Relaxed surfaces of Ca4CoN4 (I4/m)

Miller indices refer to the conventional cell with roughly a = 7.1 Å, c = 4.8 Å. A slab's termination, or an adsorbate's site, needn't be the most stable one. Unless it was free, the lattice is the bulk crystal's, which may come from another functional.

A (100) slab (32 Ca, 8 Co and 32 N atoms), relaxed in r2SCAN with the first 26 atoms held:
72
Lattice="7.3861 0 0 0 9.7395 0 0 0 29.1719" pbc="T T F"
Ca 2.866 0 12.001
Ca 2.866 4.87 12.001
Ca 5.141 2.435 12.621
Ca 5.141 7.305 12.621
N 5.523 0 12.858
N 5.523 4.87 12.858
Co 0 0 13.449
Co 0 4.87 13.449
N 1.863 0 14.039
N 1.863 4.87 14.039
Ca 2.245 2.435 14.276
Ca 2.245 7.305 14.276
Ca 4.52 0 14.896
Ca 4.52 4.87 14.896
N 6.796 0 15.312
N 4.283 2.435 15.278
N 6.796 4.87 15.312
N 4.283 7.305 15.278
Ca 6.559 2.435 15.694
Ca 6.559 7.305 15.694
Ca 1.448 0 16.314
Ca 1.448 4.87 16.314
N 1.83 2.435 16.551
N 1.83 7.305 16.551
Co 3.693 2.435 17.142
Co 3.693 7.305 17.142
Ca 4.118 0.33 7.645
Ca 4.12 5.198 7.64
N 6.312 0.147 7.975
Ca 6.126 2.589 8.013
N 6.313 5.017 7.975
Ca 6.126 7.46 8.012
N 3.562 2.796 8.135
N 3.561 7.666 8.136
N 2.482 2.041 8.6
Ca 1.192 4.835 8.645
N 2.483 6.908 8.599
Ca 1.189 9.707 8.644
Co 3.848 2.474 10.003
Co 3.847 7.342 10.003
N 5.623 2.509 10.282
N 5.622 7.379 10.282
Ca 5.994 0.045 10.494
Ca 5.994 4.914 10.494
N 0.839 4.834 10.851
N 0.84 9.702 10.851
Ca 0.854 2.412 10.964
Ca 0.854 7.282 10.963
N 3.09 2.405 11.638
N 3.09 7.275 11.637
N 5.299 2.433 17.955
N 5.299 7.302 17.955
Ca 5.697 4.867 18.066
Ca 5.697 9.736 18.066
Ca 0.964 2.432 18.846
Ca 0.964 7.302 18.846
N 0.449 4.866 19.11
N 0.449 9.736 19.11
Ca 4.779 2.432 20.288
Ca 4.779 7.302 20.288
N 5.231 4.867 20.384
N 5.231 9.736 20.384
Ca 2.585 4.864 20.516
Ca 2.585 9.734 20.516
N 2.524 2.43 20.586
Co 6.965 4.865 20.646
N 2.524 7.3 20.586
Co 6.965 9.735 20.646
N 0.641 4.862 22.004
N 0.641 9.732 22.005
Ca 1.068 2.427 22.228
Ca 1.068 7.297 22.228

A (120) slab (64 Ca, 16 Co and 64 N atoms), relaxed in r2SCAN with the first 54 atoms held:
144
Lattice="9.7395 0 0 0 16.5159 0 0 0 28.2327" pbc="T T F"
N 0 8.507 12.175
N 4.87 8.507 12.175
N 0 11.271 12.216
N 4.87 11.271 12.216
Ca 2.435 4.942 12.372
Ca 7.305 4.942 12.372
Ca 2.435 1.559 12.478
Ca 7.305 1.559 12.478
Ca 2.435 11.654 12.452
Ca 7.305 11.654 12.452
Co 2.435 14.864 12.465
Co 7.305 14.864 12.465
Ca 2.435 8.271 12.557
Ca 7.305 8.271 12.557
N 0 1.942 12.714
N 4.87 1.942 12.714
N 0 4.706 12.755
N 4.87 4.706 12.755
N 2.435 13.462 13.826
N 7.305 13.462 13.826
N 2.435 16.226 13.867
N 7.305 16.226 13.867
Ca 0 9.896 14.024
Ca 4.87 9.896 14.024
Ca 0 0.093 14.103
Ca 4.87 0.093 14.103
Co 0 3.303 14.116
Co 4.87 3.303 14.116
Ca 0 6.514 14.129
Ca 4.87 6.514 14.129
Ca 0 13.226 14.209
Ca 4.87 13.226 14.209
N 2.435 6.897 14.365
N 7.305 6.897 14.365
N 2.435 9.66 14.407
N 7.305 9.66 14.407
N 0 1.901 15.478
N 4.87 1.901 15.478
N 0 4.665 15.519
N 4.87 4.665 15.519
Ca 2.435 14.851 15.675
Ca 7.305 14.851 15.675
Ca 2.435 5.047 15.755
Ca 7.305 5.047 15.755
Co 2.435 8.258 15.768
Co 7.305 8.258 15.768
Ca 2.435 11.469 15.781
Ca 7.305 11.469 15.781
Ca 2.435 1.665 15.86
Ca 7.305 1.665 15.86
N 0 11.851 16.017
N 4.87 11.851 16.017
N 0 14.615 16.058
N 4.87 14.615 16.058
N 2.406 4.219 6.691
N 7.322 4.208 6.72
Ca 4.844 8.912 7.197
Ca 4.752 4.487 7.257
Ca 9.724 9.071 7.259
Ca 0.1 3.851 7.481
Ca 2.302 6.653 7.702
Ca 7.375 6.68 7.721
N 4.86 6.778 7.68
N 9.709 6.975 7.798
N 7.263 4.237 7.935
N 2.45 4.248 7.964
Co 4.881 16.476 8.14
N 4.889 1.579 8.846
Ca 2.407 1.836 8.864
Ca 7.366 1.777 8.878
N 0.005 1.925 8.866
N 4.873 14.898 8.907
N 0.005 14.659 9.018
Ca 2.427 14.534 9.131
Ca 7.322 14.535 9.137
Ca 2.468 10.574 9.236
Ca 7.279 10.586 9.23
N 4.873 9.856 9.38
N 9.734 10.074 9.4
Co 7.259 4.632 9.604
Co 2.47 4.665 9.654
Ca 4.835 6.954 10.088
Ca 0.006 6.917 10.15
N 2.477 12.504 10.232
N 7.266 12.51 10.237
Ca 0.005 12.719 10.205
N 2.429 6.327 10.323
N 7.288 6.267 10.295
Ca 4.871 12.828 10.292
Ca 0.016 16.494 10.457
N 7.288 3.268 10.742
N 2.466 3.257 10.762
Ca 0.015 3.278 10.884
Ca 4.865 3.261 10.878
Ca 4.871 16.395 10.852
Co 0 9.904 11.142
Co 4.876 9.893 11.139
N 2.427 15.966 11.08
N 7.331 15.976 11.08
Co 0.006 13.229 17.094
Co 4.87 13.218 17.09
N 2.462 7.146 17.153
N 7.296 7.156 17.153
Ca 4.885 3.328 17.349
Ca 9.734 3.345 17.354
Ca 0.001 6.728 17.381
N 2.419 3.338 17.491
N 7.335 3.349 17.471
Ca 4.886 6.628 17.775
N 2.418 0.34 17.938
N 7.299 0.279 17.91
Ca 0.001 10.294 17.941
Ca 4.874 10.403 18.028
N 2.397 10.612 17.996
N 7.347 10.618 18.001
Ca 4.876 16.206 18.082
Ca 9.705 16.168 18.145
Co 7.34 1.942 18.579
Co 2.389 1.975 18.629
N 4.865 13.049 18.833
N 0.003 13.266 18.853
Ca 2.409 12.536 19.003
Ca 7.338 12.548 18.997
Ca 2.452 8.588 19.096
Ca 7.296 8.589 19.102
N 4.875 8.463 19.215
N 0.004 8.225 19.325
N 4.875 4.682 19.366
Ca 2.497 4.829 19.355
Ca 7.277 4.771 19.369
N 0.019 5.028 19.386
Co 0.011 6.646 20.092
N 2.393 2.369 20.298
N 7.32 2.358 20.269
N 4.84 16.147 20.434
Ca 2.505 16.442 20.511
Ca 7.172 16.469 20.531
N 9.73 16.344 20.552
Ca 4.97 2.755 20.751
Ca 9.621 2.119 20.976
Ca 4.854 14.051 20.973
Ca 9.714 14.21 21.036
N 2.452 2.398 21.513
N 7.276 2.387 21.542

A (121) slab (64 Ca, 16 Co and 64 N atoms), relaxed in r2SCAN with the first 56 atoms held:
144
Lattice="12.2234 0 0 -4.4631 15.9014 0 0 0 25.5423" pbc="T T F"
Ca 6.029 1.678 11.328
Ca 1.857 5.654 11.328
Ca -2.315 9.629 11.328
Ca 5.737 13.604 11.328
Ca 0.292 0.178 11.393
Ca 2.714 2.381 11.415
Co -0.583 3.267 11.404
Ca 8.344 4.153 11.393
Ca -1.458 6.356 11.415
Co 7.469 7.243 11.404
Ca 4.172 8.129 11.393
Ca 6.594 10.332 11.415
Co 3.297 11.218 11.404
Ca 0 12.104 11.393
Ca 2.422 14.307 11.415
Co -0.874 15.193 11.404
Ca 9.2 0.881 11.481
Ca 5.029 4.856 11.481
Ca 0.857 8.831 11.481
Ca -3.314 12.807 11.481
N 11.284 1.71 12.531
N 7.112 5.686 12.531
N 2.94 9.661 12.531
N -1.231 13.636 12.531
N 2.463 0.39 12.565
N 10.515 4.365 12.565
N 6.343 8.34 12.565
N 2.171 12.316 12.565
N 7.826 1.938 13.011
N 4.423 3.258 12.977
N 3.654 5.913 13.011
N 0.251 7.234 12.977
N -0.518 9.888 13.011
N 8.303 11.209 12.977
N 7.534 13.864 13.011
N 4.132 15.184 12.977
Co 7.469 0.381 14.138
Ca 4.172 1.267 14.127
Ca 9.909 2.767 14.061
Ca 6.594 3.47 14.149
Co 3.297 4.356 14.138
Ca 0 5.242 14.127
Ca 5.737 6.743 14.061
Ca 2.422 7.445 14.149
Co -0.874 8.332 14.138
Ca 8.052 9.218 14.127
Ca 1.565 10.718 14.061
Ca -1.749 11.421 14.149
Co 7.177 12.307 14.138
Ca 3.88 13.193 14.127
Ca -2.606 14.694 14.061
Ca 6.303 15.396 14.149
Ca 0.857 1.97 14.215
Ca 8.909 5.945 14.215
Ca 4.737 9.92 14.215
Ca 0.566 13.896 14.215
N 8.725 2.771 7.674
N 4.551 6.739 7.668
N 0.382 10.721 7.674
N -3.792 14.69 7.669
N 5.045 5.584 7.845
N -3.298 13.535 7.845
N 9.226 1.618 7.854
N 0.882 9.569 7.854
Ca 11.578 0.712 8.166
Ca 7.403 4.69 8.17
Ca 3.235 8.662 8.165
Ca -0.94 12.641 8.17
Ca 4.644 3.175 8.516
Ca 0.475 7.159 8.511
Ca 8.524 11.126 8.516
Ca 4.355 15.11 8.511
Ca 2.377 0.117 8.812
Ca 1.335 3.654 8.77
Ca 10.424 4.115 8.81
Ca 9.393 7.628 8.768
Ca 6.257 8.068 8.812
Ca 5.216 11.605 8.77
Ca 2.08 12.065 8.81
Ca 1.049 15.579 8.768
Co 7.694 1.91 9.043
Co 3.514 5.881 9.039
Co -0.649 9.861 9.043
Co 7.394 13.831 9.039
N 0.924 1.612 9.548
N 4.804 9.563 9.548
N 8.965 5.593 9.561
N 0.622 13.544 9.561
N 6.58 3.236 9.713
N 2.414 7.209 9.714
N -1.764 11.187 9.713
N 6.294 15.16 9.714
N 7.429 0.301 9.897
N 3.255 4.273 9.898
N -0.914 8.251 9.897
N 7.135 12.224 9.898
N 4.104 0.626 10.308
N -0.072 4.605 10.306
N 7.984 8.577 10.308
N 3.808 12.556 10.306
N 2.782 3.022 15.234
N -1.385 6.994 15.236
N 6.662 10.973 15.235
N 2.495 14.944 15.236
N -0.544 3.347 15.646
N 7.511 7.325 15.644
N 3.337 11.298 15.646
N -0.832 15.276 15.644
N 0.306 0.412 15.829
N 8.352 4.39 15.829
N 4.186 8.363 15.829
N 0.009 12.34 15.828
N 5.962 2.036 15.994
N 1.801 6.005 15.982
N -2.381 9.987 15.994
N 5.681 13.957 15.982
Co 11.415 1.738 16.499
Co 7.252 5.718 16.504
Co 3.072 9.688 16.499
Co -1.091 13.669 16.504
Ca 4.509 3.531 16.73
Ca 0.342 7.484 16.732
Ca 8.389 11.482 16.73
Ca 4.222 15.435 16.732
Ca 1.373 3.97 16.774
Ca 9.43 7.945 16.773
Ca 5.253 11.921 16.774
Ca 1.087 15.895 16.773
Ca 2.242 0.473 17.026
Ca 10.291 4.44 17.031
Ca 6.122 8.424 17.026
Ca 1.947 12.391 17.031
Ca 7.531 2.937 17.377
Ca 3.363 6.909 17.373
Ca -0.812 10.887 17.377
Ca 7.243 14.86 17.373
N 9.884 2.03 17.688
N 5.721 6.015 17.697
N 1.54 9.98 17.688
N -2.623 13.966 17.697
N 10.384 0.878 17.869
N 6.215 4.86 17.874
N 2.04 8.828 17.869
N -2.128 12.811 17.874

A (310) slab (80 Ca, 20 Co and 80 N atoms), relaxed in r2SCAN with the first 72 atoms held:
180
Lattice="9.7395 0 0 0 23.357 0 0 0 26.3919" pbc="T T F"
N 2.435 4.642 11.875
N 7.305 4.642 11.875
N 0 16.321 11.875
N 4.87 16.321 11.875
Ca 2.435 2.392 12.181
Ca 7.305 2.392 12.181
Ca 2.435 6.932 12.2
Ca 7.305 6.932 12.2
N 2.435 9.724 12.227
N 7.305 9.724 12.227
Ca 0 14.07 12.181
Ca 4.87 14.07 12.181
Ca 0 18.611 12.2
Ca 4.87 18.611 12.2
N 0 21.403 12.227
N 4.87 21.403 12.227
Co 0 0 12.256
Co 4.87 0 12.256
N 0 1.954 12.285
N 4.87 1.954 12.285
Ca 0 4.746 12.312
Ca 4.87 4.746 12.312
Ca 0 9.287 12.331
Ca 4.87 9.287 12.331
Co 2.435 11.678 12.256
Co 7.305 11.678 12.256
N 2.435 13.633 12.285
N 7.305 13.633 12.285
Ca 2.435 16.425 12.312
Ca 7.305 16.425 12.312
Ca 2.435 20.965 12.331
Ca 7.305 20.965 12.331
N 0 7.036 12.637
N 4.87 7.036 12.637
N 2.435 18.715 12.637
N 7.305 18.715 12.637
N 2.435 11.649 14.21
N 7.305 11.649 14.21
N 0 23.328 14.21
N 4.87 23.328 14.21
Ca 0 2.261 14.536
Ca 4.87 2.261 14.536
Ca 2.435 9.399 14.517
Ca 7.305 9.399 14.517
Ca 2.435 13.939 14.536
Ca 7.305 13.939 14.536
Ca 0 21.077 14.517
Ca 4.87 21.077 14.517
Ca 2.435 0.075 14.648
Ca 7.305 0.075 14.648
N 0 5.053 14.563
N 4.87 5.053 14.563
Co 0 7.007 14.592
Co 4.87 7.007 14.592
N 0 8.961 14.621
N 4.87 8.961 14.621
Ca 0 11.753 14.648
Ca 4.87 11.753 14.648
N 2.435 16.731 14.563
N 7.305 16.731 14.563
Co 2.435 18.686 14.592
Co 7.305 18.686 14.592
N 2.435 20.64 14.621
N 7.305 20.64 14.621
Ca 2.435 4.615 14.667
Ca 7.305 4.615 14.667
Ca 0 16.294 14.667
Ca 4.87 16.294 14.667
N 2.435 2.365 14.973
N 7.305 2.365 14.973
N 0 14.043 14.973
N 4.87 14.043 14.973
Ca 4.868 5.595 5.763
Ca 9.738 5.595 5.763
Ca 2.436 17.274 5.763
Ca 7.306 17.273 5.763
N 2.436 5.208 6.096
N 7.306 5.208 6.096
N 4.868 16.887 6.096
N 9.738 16.887 6.096
Ca 2.433 11.359 7.087
Ca 7.303 11.359 7.087
Ca 0.002 23.037 7.087
Ca 4.872 23.037 7.087
Ca 2.43 3.285 7.152
Ca 7.3 3.285 7.152
N 0.002 10.765 7.154
N 4.872 10.765 7.154
Ca 0.005 14.963 7.152
Ca 4.875 14.963 7.152
N 2.432 22.443 7.154
N 7.302 22.443 7.154
N 0 7.491 7.299
N 4.87 7.491 7.299
N 2.435 19.169 7.299
N 7.304 19.169 7.299
Ca 2.434 7.033 7.378
Ca 7.304 7.033 7.377
Ca 0.001 18.712 7.378
Ca 4.87 18.712 7.377
Co 0 9.176 7.828
Co 4.869 9.176 7.828
Co 2.435 20.854 7.828
Co 7.305 20.854 7.828
N 0.001 0.108 9.306
Ca 2.436 0.088 9.344
N 4.871 0.108 9.306
Ca 7.306 0.088 9.344
N 2.434 11.787 9.306
Ca 4.868 11.767 9.344
N 7.303 11.787 9.306
Ca 9.738 11.766 9.344
N 2.432 2.917 9.526
N 7.302 2.917 9.526
N 0.003 14.596 9.526
N 4.873 14.596 9.526
Ca 4.868 6.869 9.644
Ca 9.737 6.869 9.644
N 4.866 9.257 9.582
N 9.736 9.257 9.582
Ca 2.437 18.548 9.644
Ca 7.307 18.547 9.644
N 2.439 20.936 9.582
N 7.308 20.936 9.582
N 2.434 6.506 9.73
N 7.304 6.506 9.73
N 0.001 18.184 9.73
N 4.87 18.184 9.73
Ca 0 2.309 9.83
Ca 4.869 2.309 9.83
Ca 2.435 13.988 9.83
Ca 7.305 13.988 9.83
Ca 2.432 9.54 9.906
Ca 7.302 9.54 9.906
Ca 0.003 21.218 9.906
Ca 4.872 21.218 9.906
Co 2.431 4.691 10.091
Co 7.3 4.691 10.091
Co 0.004 16.369 10.091
Co 4.874 16.369 10.091
N 4.862 6.917 16.494
N 9.732 6.917 16.494
N 2.442 18.596 16.494
N 7.312 18.596 16.494
Co 2.433 2.677 16.734
Co 7.302 2.677 16.734
Co 0.002 14.356 16.734
Co 4.873 14.356 16.734
Ca 4.869 4.738 16.91
Ca 9.738 4.738 16.91
Ca 4.868 9.147 16.923
Ca 9.738 9.148 16.923
Ca 2.436 16.416 16.91
Ca 7.306 16.416 16.91
Ca 2.437 20.826 16.923
Ca 7.306 20.826 16.923
N 2.432 9.357 17.026
N 7.301 9.357 17.026
N 0.003 21.035 17.026
N 4.873 21.035 17.026
N 2.433 4.431 17.074
N 7.302 4.431 17.074
Ca 2.433 7.032 17.117
Ca 7.303 7.032 17.117
N 0.002 16.11 17.074
N 4.872 16.11 17.074
Ca 0.002 18.711 17.117
Ca 4.872 18.711 17.117
N 0 11.555 17.348
N 4.87 11.555 17.348
N 2.435 23.234 17.348
N 7.305 23.233 17.348
N 2.433 1.105 17.426
N 7.302 1.105 17.425
Ca 2.434 11.471 17.376
Ca 7.304 11.471 17.376
N 0.002 12.783 17.426
N 4.872 12.783 17.425
Ca 0.001 23.15 17.376
Ca 4.87 23.15 17.376
